Relaxed point defects in Tm2Si9B36C (Cm)

Each is one defect in a periodic cell, named by the atoms that it adds and removes. Nearby atoms may have rearranged, and its site needn't be the most stable one. Unless it was free, the lattice is the bulk crystal's, which may come from another functional.

One Tm vacancy (B72C2Si18Tm3, charge -3), loosely relaxed in r2SCAN:
95
Lattice="4.1016 5.0428 7.6877 -4.1016 5.0428 -7.6877 -8.3459 5.0428 7.6796" pbc="T T T"
B -4.654 5.923 -3.998
B -6.372 6.509 -3.892
B -3.747 7.128 -3.017
B -6.551 7.926 -2.871
B -5.364 6.621 -2.485
B -4.93 8.312 -2.295
Si -2.108 6.969 -1.86
Si -8.326 8.142 -1.885
Si -2.056 3.06 -1.846
Si -5.719 5.035 -1.244
B -4.238 9.163 -0.985
B -2.523 8.634 -0.693
Si -2.088 5.021 -0.551
Tm -6.223 7.557 -0.002
Tm 0 7.566 0.002
B -4.809 10.079 0.417
Si -4.159 5.037 0.544
B -3.745 8.619 0.621
Si -10.426 10.101 0.575
B -2.049 9.178 0.952
Si -0.484 4.978 1.176
Si -6.749 10.088 1.205
B -3.48 10.084 1.565
Si -4.117 3.086 1.87
Si -4.122 6.999 1.883
Si -10.334 8.144 1.859
B -1.313 1.792 2.307
B -7.528 6.85 2.309
B -1.303 8.275 2.325
B -0.822 3.512 2.51
B -0.818 6.55 2.485
B -7.051 8.56 2.509
B -7.058 11.619 2.512
B 0.347 2.227 2.9
B -5.878 7.269 2.891
B 0.35 7.853 2.897
B -2.446 3.017 3.018
B -2.451 7.047 3.021
B -8.679 8.067 3.02
Si -3.523 10.083 3.506
B -6.781 5.929 3.692
B -0.543 9.205 3.692
B -8.493 6.513 3.787
B -2.283 8.612 3.801
B 0.171 3.729 3.978
B -1.574 4.183 4.014
B -1.577 5.882 4.012
B 0.188 6.347 3.963
B -6.055 8.779 3.977
B -7.803 9.232 4.016
B -7.811 10.933 4.011
B -6.042 11.393 3.965
C 1.075 5.04 4.346
C -5.147 10.091 4.337
B -5.878 7.135 4.67
B 0.387 8.003 4.675
B -5.875 13.048 4.665
B -2.448 7.189 4.811
B -8.674 7.924 4.811
B -8.679 12.242 4.81
B -7.491 6.622 5.203
B -1.251 8.494 5.199
B -0.824 6.805 5.379
B -7.045 8.323 5.392
B -7.055 11.857 5.377
Si -4.221 6.99 5.814
B 1.237 5.035 5.96
B -4.983 10.083 5.951
Si -7.872 5.104 6.485
B -0.123 5.943 6.707
B -6.353 9.166 6.684
B -6.339 10.99 6.697
B 1.595 6.486 6.991
B -4.644 8.642 6.99
B -4.625 11.535 6.985
Si -4.256 5.047 7.155
B 2.628 5.036 7.196
B -3.577 10.09 7.185
Tm -2.127 7.568 7.686
B -6.912 10.086 8.093
B 0.377 6.499 8.303
B -5.864 8.622 8.306
B -5.847 11.547 8.299
B -4.164 9.182 8.631
B -4.149 11.008 8.635
B 2.072 5.963 8.657
B -5.591 10.091 9.244
Si -6.284 7.031 9.532
B -3.431 8.285 10.012
B -1.778 7.867 10.582
B -4.61 7.05 10.697
Si -5.644 10.083 11.191
B -2.676 9.213 11.38
B -4.409 8.616 11.49
B -3.392 8.521 12.913

One Si vacancy (B72C2Si17Tm4, charge +2), loosely relaxed in r2SCAN:
95
Lattice="4.1016 5.0428 7.6877 -4.1016 5.0428 -7.6877 -8.3459 5.0428 7.6796" pbc="T T T"
B -4.66 5.912 -3.991
B -6.386 6.511 -3.893
B -3.751 7.116 -3.015
B -6.552 7.934 -2.873
B -5.369 6.624 -2.487
B -4.921 8.316 -2.301
Si -2.116 3.103 -1.897
Si -2.11 6.968 -1.886
Si -8.344 8.116 -1.877
Si -5.717 5.037 -1.253
B -4.223 9.169 -0.996
B -2.513 8.632 -0.695
Si -2.115 5.038 -0.532
Tm -0.11 2.585 -0.049
Tm -6.188 7.526 0.021
Tm -0.101 7.512 -0.05
B -4.808 10.087 0.412
Si -4.187 5.049 0.556
B -3.739 8.622 0.619
B -2.046 9.171 0.957
Si -0.521 5.045 1.231
Si -6.766 10.085 1.22
B -3.486 10.087 1.569
Si -4.115 3.097 1.879
Si -4.111 6.995 1.889
Si -10.326 7.972 1.943
B -1.322 1.8 2.315
B -7.526 6.838 2.32
B -1.312 8.281 2.319
B -0.838 3.511 2.515
B -0.828 6.575 2.51
B -7.04 8.555 2.515
B -7.038 11.612 2.511
B 0.331 2.21 2.897
B -5.873 7.265 2.891
B 0.346 7.876 2.89
B -2.466 3.031 3.025
B -2.461 7.045 3.027
B -8.661 8.095 3.028
Si -3.526 10.08 3.508
B -6.761 5.917 3.686
B -0.556 9.213 3.692
B -8.513 6.511 3.804
B -2.293 8.612 3.8
B 0.177 3.74 3.98
B -1.582 4.194 4.013
B -1.582 5.885 4.017
B 0.192 6.345 3.968
B -6.035 8.782 3.97
B -7.794 9.241 4.022
B -7.794 10.927 4.024
B -6.023 11.386 3.96
C 1.072 5.04 4.345
C -5.144 10.086 4.34
B -5.858 7.131 4.657
B 0.35 8.008 4.663
B -5.856 13.038 4.653
B -2.461 7.185 4.816
B -8.668 7.936 4.82
B -8.663 12.228 4.824
B -7.46 6.634 5.21
B -1.269 8.497 5.205
B -0.827 6.809 5.382
B -7.037 8.324 5.382
B -7.041 11.847 5.378
Si -4.239 6.993 5.824
B 1.245 5.038 5.946
B -4.974 10.079 5.941
Si -7.86 5.04 6.398
B -0.121 5.953 6.699
B -6.348 9.174 6.682
B -6.345 10.989 6.69
B 1.589 6.489 6.993
B -4.624 8.638 6.986
B -4.624 11.52 6.989
Si -4.247 5.025 7.118
B 2.652 5.04 7.205
B -3.576 10.081 7.188
Tm -2.073 7.601 7.71
B -6.93 10.083 8.09
B 0.366 6.507 8.307
B -5.853 8.624 8.27
B -5.851 11.543 8.274
B -4.15 9.175 8.636
B -4.149 10.991 8.646
B 2.058 5.959 8.653
B -5.619 10.08 9.259
Si -6.224 7.208 9.675
B -3.418 8.283 10.011
B -1.766 7.861 10.576
B -4.555 7.039 10.724
Si -5.651 10.079 11.205
B -2.659 9.21 11.373
B -4.4 8.615 11.495
B -3.357 8.491 12.894

One Si vacancy (B72C2Si17Tm4, charge -2, atomic moments summing to 1 μB), loosely relaxed in r2SCAN:
95
Lattice="4.1016 5.0428 7.6877 -4.1016 5.0428 -7.6877 -8.3459 5.0428 7.6796" pbc="T T T"
B -4.654 5.915 -3.999
B -6.381 6.511 -3.895
B -3.731 7.122 -3.032
B -6.56 7.936 -2.87
B -5.36 6.62 -2.493
B -4.918 8.313 -2.314
Si -2.101 3.093 -1.87
Si -2.093 6.973 -1.87
Si -8.344 8.213 -1.821
Si -5.715 5.039 -1.233
B -4.23 9.169 -0.999
B -2.513 8.633 -0.707
Si -2.12 5.043 -0.548
Tm -6.237 7.599 -0.028
B -4.812 10.077 0.413
Si -4.171 5.039 0.544
B -3.739 8.621 0.613
B -2.049 9.174 0.944
Si -0.519 5.039 1.179
Si -6.794 10.086 1.19
B -3.484 10.083 1.562
Si -10.331 8.172 1.833
Si -4.128 3.093 1.865
Si -4.125 6.997 1.872
B -1.316 1.793 2.316
B -7.535 6.852 2.319
B -1.311 8.28 2.322
B -0.82 3.509 2.5
B -0.822 6.564 2.499
B -7.045 8.566 2.519
B -7.031 11.611 2.517
B 0.363 2.203 2.872
B -5.876 7.271 2.901
B 0.357 7.864 2.881
B -2.46 3.024 3.015
B -2.462 7.047 3.022
B -8.685 8.086 3.014
Si -3.527 10.081 3.506
B -6.778 5.923 3.696
B -0.553 9.204 3.687
B -8.507 6.515 3.794
B -2.291 8.609 3.803
B 0.184 3.73 3.964
B -1.573 4.186 4.004
B -1.579 5.883 4.01
B 0.189 6.344 3.959
B -6.043 8.781 3.981
B -7.798 9.239 4.021
B -7.796 10.936 4.022
B -6.028 11.402 3.973
C 1.074 5.041 4.337
C -5.145 10.092 4.343
B -5.862 7.126 4.675
B 0.363 7.996 4.656
B -5.86 13.055 4.678
B -2.463 7.185 4.819
B -8.672 7.927 4.816
B -8.672 12.244 4.812
B -7.484 6.605 5.213
B -1.263 8.497 5.203
B -0.83 6.803 5.375
B -7.041 8.313 5.386
B -7.049 11.864 5.382
B 1.234 5.033 5.947
Si -4.236 6.936 5.852
B -4.974 10.09 5.948
Si -7.739 5.034 6.578
B -0.13 5.943 6.698
B -6.341 9.173 6.688
B -6.345 10.996 6.698
B 1.589 6.476 6.984
B -4.625 8.644 6.977
B -4.631 11.539 6.986
B 2.642 5.035 7.169
B -3.578 10.094 7.184
Si -4.495 5.086 7.367
Tm -8.301 7.467 7.696
Tm -2.16 7.508 7.665
Tm -8.296 12.709 7.692
B -6.921 10.081 8.098
B 0.362 6.501 8.303
B -5.843 8.616 8.293
B -5.849 11.553 8.299
B 2.053 5.946 8.641
B -4.154 9.176 8.633
B -4.156 11.004 8.644
B -5.601 10.085 9.254
Si -6.193 6.932 9.497
B -3.421 8.277 10.01
B -1.766 7.867 10.592
B -4.576 7.047 10.701
Si -5.641 10.081 11.193
B -2.675 9.212 11.382
B -4.406 8.613 11.482
B -3.388 8.525 12.9

One Si vacancy (B72C2Si17Tm4, charge -4), loosely relaxed in r2SCAN:
95
Lattice="4.1016 5.0428 7.6877 -4.1016 5.0428 -7.6877 -8.3459 5.0428 7.6796" pbc="T T T"
B -4.648 5.923 -3.997
B -6.372 6.51 -3.894
B -3.73 7.13 -3.027
B -6.563 7.925 -2.865
B -5.361 6.618 -2.485
B -4.913 8.318 -2.317
Si -2.085 3.089 -1.871
Si -2.079 6.981 -1.861
Si -8.348 8.301 -1.783
Si -5.706 5.042 -1.194
B -4.214 9.177 -1.001
B -2.498 8.642 -0.703
Si -2.109 5.035 -0.543
Tm -6.367 7.703 -0.082
Si -9.865 10.084 0.285
B -4.823 10.082 0.41
Si -4.174 5.044 0.578
B -3.741 8.631 0.614
B -2.039 9.181 0.946
Si -7 10.077 1.06
Si -0.506 5.043 1.179
B -3.486 10.088 1.559
Si -10.313 8.206 1.811
Si -4.132 3.087 1.851
Si -4.127 7.009 1.856
B -1.312 1.8 2.32
B -7.527 6.85 2.321
B -1.298 8.287 2.32
B -0.824 3.516 2.506
B -0.816 6.571 2.501
B -7.046 8.583 2.503
B -7.038 11.581 2.497
B 0.36 2.214 2.879
B -5.867 7.28 2.895
B 0.366 7.875 2.878
B -2.47 3.022 3.024
B -2.465 7.062 3.022
B -8.679 8.063 3.021
Si -3.523 10.084 3.505
B -6.763 5.923 3.689
B -0.541 9.21 3.687
B -8.488 6.509 3.794
B -2.277 8.621 3.798
B 0.183 3.735 3.966
B -1.575 4.19 4.007
B -1.578 5.894 4.01
B 0.194 6.353 3.955
B -6.037 8.778 3.973
B -7.79 9.231 4.013
B -7.791 10.933 4.013
B -6.026 11.395 3.963
C 1.085 5.047 4.334
C -5.141 10.087 4.342
B -5.835 7.124 4.678
B 0.369 8.001 4.657
B -5.833 13.044 4.679
B -2.466 7.206 4.817
B -8.66 7.921 4.814
B -8.663 12.241 4.812
B -7.47 6.613 5.198
B -1.261 8.51 5.206
B -0.825 6.811 5.368
B -7.029 8.311 5.384
B -7.037 11.859 5.38
B 1.254 5.041 5.949
Si -4.237 6.836 5.892
B -4.966 10.084 5.948
Si -7.686 5.043 6.515
B -0.118 5.946 6.695
B -6.332 9.167 6.692
B -6.333 10.997 6.702
B 1.599 6.484 6.988
B -4.623 8.626 6.966
B -4.623 11.541 6.971
B 2.665 5.046 7.193
B -3.569 10.087 7.189
Tm -2.291 7.406 7.609
Tm -8.272 7.476 7.727
Tm -8.257 12.706 7.725
B -6.908 10.081 8.099
B 0.359 6.502 8.304
B -5.838 8.621 8.306
B -5.836 11.546 8.31
B 2.06 5.953 8.642
B -4.148 9.17 8.632
B -4.148 10.999 8.642
B -5.586 10.083 9.249
Si -6.211 6.92 9.5
B -3.416 8.269 10.011
B -1.763 7.846 10.584
B -4.577 7.054 10.708
Si -5.629 10.081 11.189
B -2.659 9.201 11.374
B -4.395 8.612 11.486
B -3.37 8.51 12.889

One Si vacancy (B72C2Si17Tm4, charge +1, atomic moments summing to 0.5 μB), loosely relaxed in r2SCAN:
95
Lattice="4.1016 5.0428 7.6877 -4.1016 5.0428 -7.6877 -8.3459 5.0428 7.6796" pbc="T T T"
B -4.659 5.912 -3.997
B -6.384 6.51 -3.9
B -3.748 7.116 -3.022
B -6.556 7.932 -2.876
B -5.368 6.62 -2.493
B -4.922 8.313 -2.309
Si -2.117 3.101 -1.893
Si -2.108 6.968 -1.888
Si -8.336 8.155 -1.859
Si -5.715 5.039 -1.247
B -4.231 9.168 -0.998
B -2.521 8.631 -0.701
Si -2.117 5.046 -0.529
Tm -0.095 2.544 -0.047
Tm -6.202 7.558 -0.002
Tm -0.083 7.558 -0.049
B -4.807 10.081 0.414
Si -4.186 5.034 0.558
B -3.741 8.621 0.616
B -2.05 9.173 0.949
Si -0.515 5.043 1.217
Si -6.752 10.087 1.222
B -3.484 10.085 1.565
Si -4.121 3.094 1.874
Si -4.118 6.994 1.879
Si -10.324 8.003 1.926
B -1.321 1.797 2.309
B -7.527 6.843 2.321
B -1.314 8.281 2.315
B -0.834 3.51 2.506
B -0.828 6.572 2.502
B -7.036 8.557 2.521
B -7.028 11.613 2.516
B 0.338 2.204 2.888
B -5.872 7.264 2.899
B 0.346 7.876 2.884
B -2.465 3.028 3.017
B -2.463 7.046 3.022
B -8.662 8.096 3.027
Si -3.527 10.08 3.505
B -6.768 5.917 3.692
B -0.555 9.211 3.687
B -8.512 6.513 3.803
B -2.292 8.613 3.796
B 0.178 3.737 3.972
B -1.581 4.191 4.006
B -1.582 5.885 4.011
B 0.192 6.344 3.961
B -6.035 8.78 3.978
B -7.791 9.241 4.027
B -7.789 10.93 4.028
B -6.02 11.394 3.967
C 1.07 5.039 4.341
C -5.143 10.089 4.343
B -5.859 7.124 4.67
B 0.351 8.006 4.657
B -5.856 13.049 4.667
B -2.462 7.188 4.815
B -8.667 7.932 4.823
B -8.661 12.234 4.824
B -7.468 6.62 5.218
B -1.267 8.499 5.2
B -0.829 6.808 5.376
B -7.036 8.317 5.386
B -7.04 11.857 5.382
Si -4.232 6.971 5.829
B 1.233 5.035 5.945
B -4.97 10.083 5.943
Si -7.834 5.038 6.492
B -0.13 5.949 6.697
B -6.344 9.174 6.681
B -6.343 10.991 6.691
B 1.582 6.482 6.987
B -4.62 8.639 6.983
B -4.623 11.527 6.988
Si -4.275 5.038 7.214
B 2.636 5.037 7.185
B -3.574 10.086 7.187
Tm -2.1 7.562 7.688
B -6.927 10.083 8.09
B 0.363 6.505 8.305
B -5.848 8.623 8.269
B -5.849 11.544 8.274
B 2.054 5.952 8.644
B -4.148 9.176 8.635
B -4.148 10.994 8.646
B -5.617 10.081 9.259
Si -6.215 7.163 9.642
B -3.417 8.281 10.012
B -1.764 7.867 10.585
B -4.552 7.04 10.721
Si -5.649 10.08 11.206
B -2.665 9.212 11.379
B -4.401 8.613 11.492
B -3.367 8.508 12.901

One Si vacancy (B72C2Si17Tm4, charge -1, atomic moments summing to 0.5 μB), loosely relaxed in r2SCAN:
95
Lattice="4.1016 5.0428 7.6877 -4.1016 5.0428 -7.6877 -8.3459 5.0428 7.6796" pbc="T T T"
B -4.659 5.915 -4.004
B -6.388 6.515 -3.895
B -3.735 7.119 -3.041
B -6.561 7.944 -2.871
B -5.363 6.623 -2.497
B -4.917 8.313 -2.319
Si -2.105 3.094 -1.877
Si -2.102 6.971 -1.882
Si -8.348 8.208 -1.816
Si -5.711 5.04 -1.24
B -4.235 9.168 -1.001
B -2.524 8.631 -0.707
Si -2.113 5.039 -0.555
Tm -6.229 7.592 -0.016
Tm -0.011 7.609 -0.015
B -4.807 10.078 0.413
Si -4.183 5.04 0.561
B -3.743 8.62 0.613
B -2.055 9.173 0.943
Si -0.519 5.037 1.186
Si -6.749 10.088 1.222
B -3.485 10.083 1.562
Si -10.313 8.112 1.826
Si -4.127 3.094 1.868
Si -4.124 6.997 1.879
B -1.324 1.793 2.312
B -7.529 6.849 2.325
B -1.316 8.281 2.316
B -0.822 3.507 2.496
B -0.822 6.569 2.495
B -7.033 8.559 2.528
B -7.02 11.617 2.524
B 0.359 2.19 2.858
B -5.872 7.263 2.911
B 0.354 7.879 2.867
B -2.463 3.028 3.014
B -2.463 7.045 3.021
B -8.675 8.093 3.017
Si -3.528 10.081 3.506
B -6.778 5.92 3.703
B -0.556 9.208 3.683
B -8.512 6.517 3.804
B -2.295 8.609 3.801
B 0.188 3.729 3.957
B -1.571 4.189 3.999
B -1.576 5.884 4.005
B 0.194 6.347 3.953
B -6.037 8.778 3.989
B -7.793 9.24 4.026
B -7.791 10.935 4.022
B -6.021 11.404 3.979
C 1.074 5.041 4.334
C -5.143 10.092 4.346
B 0.364 8.001 4.648
B -5.862 7.12 4.686
B -5.861 13.06 4.687
B -2.463 7.182 4.819
B -8.672 7.932 4.821
B -8.672 12.238 4.81
B -7.481 6.61 5.224
B -1.262 8.497 5.199
B -0.826 6.806 5.371
B -7.039 8.315 5.393
B -7.048 11.862 5.385
B 1.226 5.035 5.943
Si -4.236 6.945 5.859
B -4.968 10.092 5.947
Si -7.826 5.028 6.562
B -0.135 5.946 6.696
B -6.338 9.176 6.688
B -6.343 10.994 6.696
B 1.58 6.481 6.983
B -4.62 8.649 6.98
B -4.626 11.538 6.988
B 2.621 5.035 7.171
B -3.572 10.096 7.184
Si -4.429 5.079 7.38
Tm -8.333 7.503 7.69
Tm -2.147 7.518 7.673
B -6.919 10.082 8.097
B 0.36 6.503 8.303
B -5.838 8.627 8.286
B -5.845 11.543 8.288
B 2.048 5.948 8.64
B -4.147 9.179 8.635
B -4.149 11.002 8.645
B -5.598 10.087 9.256
Si -6.181 6.967 9.476
B -3.416 8.28 10.012
B -1.761 7.873 10.6
B -4.568 7.042 10.698
Si -5.641 10.081 11.197
B -2.675 9.213 11.388
B -4.405 8.611 11.483
B -3.389 8.518 12.904

One Si vacancy (B72C2Si17Tm4, charge -3, atomic moments summing to 0.5 μB), loosely relaxed in r2SCAN:
95
Lattice="4.1016 5.0428 7.6877 -4.1016 5.0428 -7.6877 -8.3459 5.0428 7.6796" pbc="T T T"
B -4.649 5.926 -4.002
B -6.377 6.515 -3.896
B -3.73 7.135 -3.037
B -6.56 7.934 -2.873
B -5.357 6.624 -2.495
B -4.922 8.321 -2.312
Si -2.093 3.087 -1.868
Si -2.098 6.983 -1.871
Si -8.34 8.206 -1.824
Si -5.714 5.043 -1.229
B -4.228 9.174 -0.996
B -2.508 8.639 -0.706
Si -2.125 5.029 -0.568
Tm -6.258 7.623 -0.045
B -4.808 10.082 0.417
Si -4.171 5.041 0.556
B -3.737 8.625 0.614
B -2.044 9.178 0.945
Si -0.527 5.044 1.162
Si -6.801 10.08 1.179
B -3.477 10.087 1.562
Si -10.319 8.231 1.771
Si -4.131 3.094 1.865
Si -4.128 7.003 1.874
B -1.314 1.801 2.32
B -7.533 6.848 2.321
B -1.306 8.285 2.322
B -0.822 3.52 2.504
B -0.818 6.568 2.499
B -7.042 8.56 2.522
B -7.046 11.607 2.512
B 0.368 2.23 2.871
B -5.876 7.265 2.908
B 0.368 7.87 2.869
B -2.461 3.027 3.015
B -2.46 7.054 3.021
B -8.691 8.079 3.006
Si -3.525 10.084 3.507
B -6.782 5.919 3.702
B -0.547 9.209 3.683
B -8.505 6.512 3.797
B -2.287 8.614 3.804
B 0.176 3.738 3.967
B -1.578 4.193 4.007
B -1.579 5.891 4.011
B 0.189 6.351 3.957
B -6.045 8.773 3.985
B -7.801 9.232 4.018
B -7.806 10.933 4.014
B -6.038 11.398 3.97
C 1.074 5.047 4.338
C -5.148 10.088 4.342
B 0.373 7.999 4.649
B -5.864 7.118 4.684
B -5.866 13.05 4.675
B -2.463 7.19 4.821
B -8.675 7.923 4.815
B -8.681 12.24 4.804
B -7.487 6.598 5.223
B -1.257 8.503 5.201
B -0.826 6.809 5.375
B -7.044 8.31 5.39
B -7.055 11.861 5.378
B 1.239 5.04 5.95
Si -4.239 6.914 5.873
B -4.975 10.084 5.95
Si -7.721 5.027 6.62
B -0.126 5.948 6.7
B -6.343 9.172 6.694
B -6.345 10.995 6.697
B 1.595 6.482 6.985
B -4.636 8.637 6.984
B -4.63 11.531 6.979
B 2.65 5.04 7.173
B -3.578 10.085 7.185
Si -4.53 5.027 7.379
Tm -2.171 7.494 7.661
Tm -8.24 12.706 7.717
Tm -8.207 7.453 7.761
B -6.92 10.089 8.096
B 0.368 6.504 8.304
B -5.852 8.625 8.314
B -5.844 11.556 8.303
B 2.059 5.951 8.642
B -4.158 9.175 8.634
B -4.154 11.004 8.641
B -5.595 10.095 9.251
Si -6.225 6.861 9.431
B -3.433 8.273 10.009
B -1.777 7.863 10.589
B -4.605 7.041 10.683
Si -5.642 10.081 11.19
B -2.683 9.205 11.386
B -4.414 8.606 11.481
B -3.398 8.523 12.903

One B vacancy (B71C2Si18Tm4, charge +1), loosely relaxed in r2SCAN:
95
Lattice="4.1016 5.0428 7.6877 -4.1016 5.0428 -7.6877 -8.3459 5.0428 7.6796" pbc="T T T"
B -4.681 5.909 -4.039
B -6.393 6.497 -3.892
B -3.816 7.278 -3.177
B -6.578 7.89 -2.859
B -5.366 6.646 -2.489
B -4.99 8.325 -2.252
Si -2.148 7.098 -1.969
Si -8.344 8.111 -1.891
Si -2.096 3.148 -1.847
Si -5.721 5.043 -1.243
B -4.217 9.206 -1.024
B -2.497 8.68 -0.712
Si -2.142 5.114 -0.561
Tm -0.023 7.516 -0.024
Tm -6.207 7.574 -0.04
B -4.807 10.088 0.413
Si -10.363 10.054 0.523
Si -4.193 5.053 0.567
B -3.732 8.63 0.6
B -2.047 9.172 0.96
Si -6.75 10.071 1.205
Si -0.495 5.015 1.262
B -3.491 10.078 1.574
Si -4.104 3.115 1.897
Si -4.109 6.995 1.884
Si -10.36 8.136 1.856
B -1.352 1.734 2.316
B -7.55 6.821 2.305
B -1.301 8.281 2.331
B -0.757 3.409 2.505
B -0.782 6.574 2.53
B -7.068 8.542 2.511
B -7.053 11.602 2.508
B 0.313 2.088 2.766
B -5.887 7.255 2.891
B 0.354 7.898 2.902
B -2.412 3.054 3.043
B -2.43 7.023 3.032
B -8.706 8.056 3.014
Si -3.55 10.066 3.513
B -6.778 5.896 3.686
B -0.549 9.22 3.7
B -8.494 6.518 3.796
B -2.282 8.608 3.808
B 0.228 6.444 4.007
B -6.063 8.759 3.973
B -7.817 9.22 4.011
B -7.82 10.914 4.014
B -6.048 11.375 3.966
B -1.57 4.166 4.113
B -1.491 5.865 4.054
C -5.167 10.068 4.342
C 1.326 5.434 4.477
B -5.873 7.11 4.665
B 0.36 8.066 4.701
B -5.877 13.028 4.667
B -2.435 7.18 4.828
B -8.69 7.921 4.817
B -8.685 12.227 4.806
B -7.497 6.602 5.201
B -1.276 8.517 5.217
B -0.815 6.847 5.414
B -7.055 8.3 5.381
B -7.069 11.835 5.38
Si -4.22 6.965 5.801
B -4.992 10.067 5.945
B 1.278 5.133 6.011
Si -7.839 5.021 6.453
B -0.122 5.995 6.734
B -6.356 9.152 6.689
B -6.359 10.977 6.697
B 1.585 6.549 7.046
B -4.637 8.62 6.985
B -4.648 11.521 6.987
Si -4.216 5.023 7.11
B 2.651 5.071 7.226
B -3.591 10.08 7.18
Tm -8.307 7.508 7.7
Tm -2.13 7.565 7.698
B -6.935 10.07 8.09
B 0.353 6.517 8.346
B -5.862 8.603 8.298
B -5.87 11.544 8.299
B -4.167 9.166 8.633
B -4.167 10.992 8.637
B 2.037 5.953 8.666
B -5.61 10.085 9.221
Si -6.233 6.947 9.538
B -3.426 8.275 10.009
B -1.768 7.855 10.59
B -4.589 7.035 10.705
Si -5.655 9.991 11.14
B -2.667 9.195 11.377
B -4.387 8.591 11.494
B -3.391 8.488 12.894

One B vacancy (B71C2Si18Tm4, charge +3), loosely relaxed in r2SCAN:
95
Lattice="4.1016 5.0428 7.6877 -4.1016 5.0428 -7.6877 -8.3459 5.0428 7.6796" pbc="T T T"
B -4.705 5.883 -4.012
B -6.399 6.477 -3.897
B -3.761 7.03 -3.07
B -6.555 7.892 -2.886
B -5.371 6.615 -2.502
B -4.96 8.306 -2.288
Si -2.101 3.139 -1.861
Si -2.102 7.048 -1.918
Si -8.333 8.148 -1.878
Si -5.714 5.039 -1.23
B -4.203 9.205 -1.063
B -2.492 8.668 -0.721
Si -2.137 5.074 -0.523
Tm -6.255 7.518 0.101
B -4.815 10.084 0.39
Si -4.187 5.039 0.565
B -3.737 8.619 0.578
Si -10.405 10.101 0.557
B -2.045 9.17 0.948
Si -6.75 10.074 1.21
Si -0.47 5.032 1.261
B -3.493 10.079 1.552
Si -4.146 3.097 1.87
Si -4.103 6.993 1.88
Si -10.35 8.15 1.872
B -1.348 1.747 2.315
B -7.548 6.827 2.317
B -1.302 8.284 2.317
B -0.888 3.456 2.466
B -0.783 6.583 2.518
B -7.071 8.55 2.521
B -7.053 11.606 2.513
B 0.307 2.123 2.845
B -5.885 7.262 2.894
B 0.355 7.893 2.889
B -2.477 2.983 3.011
B -2.437 7.025 3.019
B -8.706 8.064 3.025
Si -3.573 10.053 3.499
B -6.77 5.899 3.689
B -0.552 9.2 3.682
B -8.487 6.524 3.803
B -2.276 8.612 3.801
B -1.665 4.193 4.013
B -1.496 5.879 4.037
B 0.227 6.439 3.993
B -6.062 8.764 3.976
B -7.816 9.228 4.019
B -7.813 10.918 4.022
B -6.04 11.381 3.966
C -5.167 10.069 4.342
C 1.327 5.434 4.462
B -5.869 7.115 4.664
B 0.358 8.059 4.693
B -5.859 13.036 4.66
B -2.442 7.185 4.828
B -8.684 7.926 4.823
B -8.668 12.23 4.82
B -7.489 6.609 5.202
B -1.27 8.517 5.212
B -0.818 6.845 5.407
B -7.048 8.308 5.381
B -7.05 11.843 5.382
Si -4.227 6.97 5.799
B -4.98 10.073 5.944
B 1.286 5.124 5.991
Si -7.841 5.032 6.448
B -0.123 5.989 6.717
B -6.348 9.164 6.689
B -6.345 10.99 6.694
B 1.585 6.543 7.034
B -4.629 8.63 6.988
B -4.628 11.526 6.986
Si -4.238 5.046 7.155
B 2.654 5.062 7.211
B -3.58 10.084 7.184
Tm -8.309 7.542 7.626
Tm -2.178 7.541 7.701
Tm -8.326 12.599 7.66
B -6.921 10.085 8.09
B 0.35 6.51 8.326
B -5.855 8.62 8.302
B -5.851 11.564 8.294
B 2.047 5.943 8.648
B -4.159 9.173 8.639
B -4.159 10.996 8.638
B -5.596 10.104 9.226
Si -6.239 7.027 9.586
B -3.425 8.281 10.014
B -1.772 7.853 10.587
B -4.584 7.045 10.72
Si -5.65 9.995 11.142
B -2.657 9.202 11.378
B -4.377 8.601 11.507
B -3.367 8.497 12.901
